Relaxed surfaces of NaLiBi2 (P4/mmm)

Miller indices refer to the conventional cell with roughly a = 4.8 Å, c = 4.5 Å. A slab's termination, or an adsorbate's site, needn't be the most stable one. Unless it was free, the lattice is the bulk crystal's, which may come from another functional.

A (110) slab (20 Bi, 10 Li and 10 Na atoms), relaxed in r2SCAN:
40
Lattice="6.7276 0 0 0 9.279 0 0 0 31.639" pbc="T T F"
Bi 1.847 6.959 7.806
Bi 4.88 6.959 7.806
Na 0 0.207 8.718
Na 0 4.432 8.718
Li 3.364 4.719 9.31
Li 3.364 9.2 9.31
Bi 1.702 2.32 10.534
Bi 5.026 2.32 10.534
Bi 1.552 6.959 10.868
Bi 5.175 6.959 10.868
Li 0 0.293 12.108
Li 0 4.347 12.108
Na 3.364 0.019 12.474
Na 3.364 4.62 12.474
Bi 1.669 2.32 14.027
Bi 5.059 2.32 14.027
Bi 1.814 6.959 14.388
Bi 4.913 6.959 14.388
Na 0 0 15.82
Li 3.364 0 15.82
Na 0 4.639 15.82
Li 3.364 4.639 15.82
Bi 1.814 2.32 17.251
Bi 4.913 2.32 17.251
Bi 1.669 6.959 17.612
Bi 5.059 6.959 17.612
Na 3.364 4.659 19.165
Na 3.364 9.26 19.165
Li 0 4.932 19.531
Li 0 8.986 19.531
Bi 1.552 2.32 20.771
Bi 5.175 2.32 20.771
Bi 1.702 6.959 21.105
Bi 5.026 6.959 21.105
Li 3.364 0.079 22.329
Li 3.364 4.56 22.329
Na 0 4.847 22.921
Na 0 9.072 22.921
Bi 1.847 2.32 23.833
Bi 4.88 2.32 23.833

A (110) slab (10 Bi, 5 Li and 5 Na atoms), relaxed in r2SCAN with the first 8 atoms held:
20
Lattice="4.6395 0 0 0 6.7276 0 0 0 29.9571" pbc="T T F"
Na 0 0 12.456
Li 0 3.364 12.456
Bi 2.32 1.682 14.138
Bi 2.32 5.046 14.138
Li 0 0 15.82
Na 0 3.364 15.82
Bi 2.32 1.682 17.501
Bi 2.32 5.046 17.501
Bi 2.32 1.478 7.545
Bi 2.32 5.25 7.545
Li 0 0 8.81
Na 0 3.364 8.798
Bi 2.32 1.793 10.65
Bi 2.32 4.935 10.65
Na 0 0 19.048
Li 0 3.364 19.163
Bi 2.32 1.644 20.952
Bi 2.32 5.083 20.952
Li 0 0 21.91
Na 0 3.364 22.435

A (111) slab (12 Bi, 6 Li and 6 Na atoms), relaxed in r2SCAN:
24
Lattice="6.6449 0 0 3.2393 5.8019 0 0 0 28.4366" pbc="T T F"
Na 9.836 5.774 7.152
Bi 3.281 0.161 7.412
Bi 1.74 2.786 7.412
Li 4.815 2.826 7.67
Li 1.655 0.971 10.008
Bi 4.983 0.938 10.083
Bi 3.248 3.894 10.083
Na 6.608 3.879 10.094
Na 3.371 1.979 12.848
Bi 6.701 2.047 12.858
Bi 5.054 4.853 12.858
Li 8.311 4.878 12.9
Li 5.146 3.02 15.537
Na 0.201 0.118 15.589
Bi 3.516 0.05 15.579
Bi 1.758 3.045 15.579
Na 6.849 4.02 18.343
Li 1.917 1.125 18.429
Bi 5.234 1.159 18.354
Bi 3.563 4.005 18.354
Li 8.642 5.072 20.767
Bi 6.936 1.935 21.025
Bi 5.071 5.113 21.025
Na 3.62 2.125 21.284

A (100) slab (6 Bi, 3 Li and 3 Na atoms), relaxed in r2SCAN with the first 4 atoms held:
12
Lattice="4.6395 0 0 0 4.7571 0 0 0 26.7129" pbc="T T F"
Bi 2.32 0 12.167
Li 0 2.379 12.167
Na 0 0 14.546
Bi 2.32 2.379 14.546
Bi 2.32 0 7.377
Li 0 2.379 7.513
Bi 2.32 2.379 9.519
Na 0 0 9.774
Bi 2.32 0 17.048
Li 0 2.379 17.098
Bi 2.32 2.379 19.128
Na 0 0 19.606

A (221) slab (28 Bi, 14 Li and 14 Na atoms), relaxed in r2SCAN:
56
Lattice="6.7276 0 0 0 19.7397 0 0 0 25.8885" pbc="T T F"
Bi 1.508 1.123 7.676
Bi 5.22 1.123 7.676
Na 3.364 18.236 7.944
Na 0 8.79 8.159
Li 0 18.382 8.672
Bi 1.574 5.972 8.831
Bi 5.153 5.972 8.831
Li 3.364 8.465 8.828
Bi 1.804 15.615 9.144
Bi 4.924 15.615 9.144
Li 0 3.363 9.168
Na 3.364 3.22 9.383
Na 0 12.944 9.484
Li 3.364 13.057 9.98
Bi 1.684 10.362 10.433
Bi 5.044 10.362 10.433
Bi 1.812 0.345 10.658
Bi 4.916 0.345 10.658
Li 0 7.637 11.107
Li 3.364 17.359 11.192
Na 3.364 7.575 11.517
Na 0 17.434 11.653
Bi 1.645 4.862 11.788
Bi 5.082 4.862 11.788
Bi 1.61 14.644 12.182
Bi 5.118 14.644 12.182
Na 0 2.069 12.944
Li 3.364 2.069 12.944
Li 0 11.939 12.944
Na 3.364 11.939 12.944
Bi 1.61 9.233 13.706
Bi 5.118 9.233 13.706
Bi 1.645 19.015 14.1
Bi 5.082 19.015 14.1
Na 0 6.444 14.236
Na 3.364 16.303 14.371
Li 3.364 6.519 14.697
Li 0 16.24 14.781
Bi 1.812 3.793 15.23
Bi 4.916 3.793 15.23
Bi 1.684 13.516 15.455
Bi 5.044 13.516 15.455
Li 3.364 10.821 15.908
Na 0 10.933 16.404
Na 3.364 0.918 16.505
Li 0 0.774 16.72
Bi 1.804 8.262 16.745
Bi 4.924 8.262 16.745
Li 3.364 15.412 17.061
Bi 1.574 17.906 17.058
Bi 5.153 17.906 17.058
Li 0 5.495 17.217
Na 0 15.088 17.729
Na 3.364 5.641 17.945
Bi 1.508 3.015 18.213
Bi 5.22 3.015 18.213
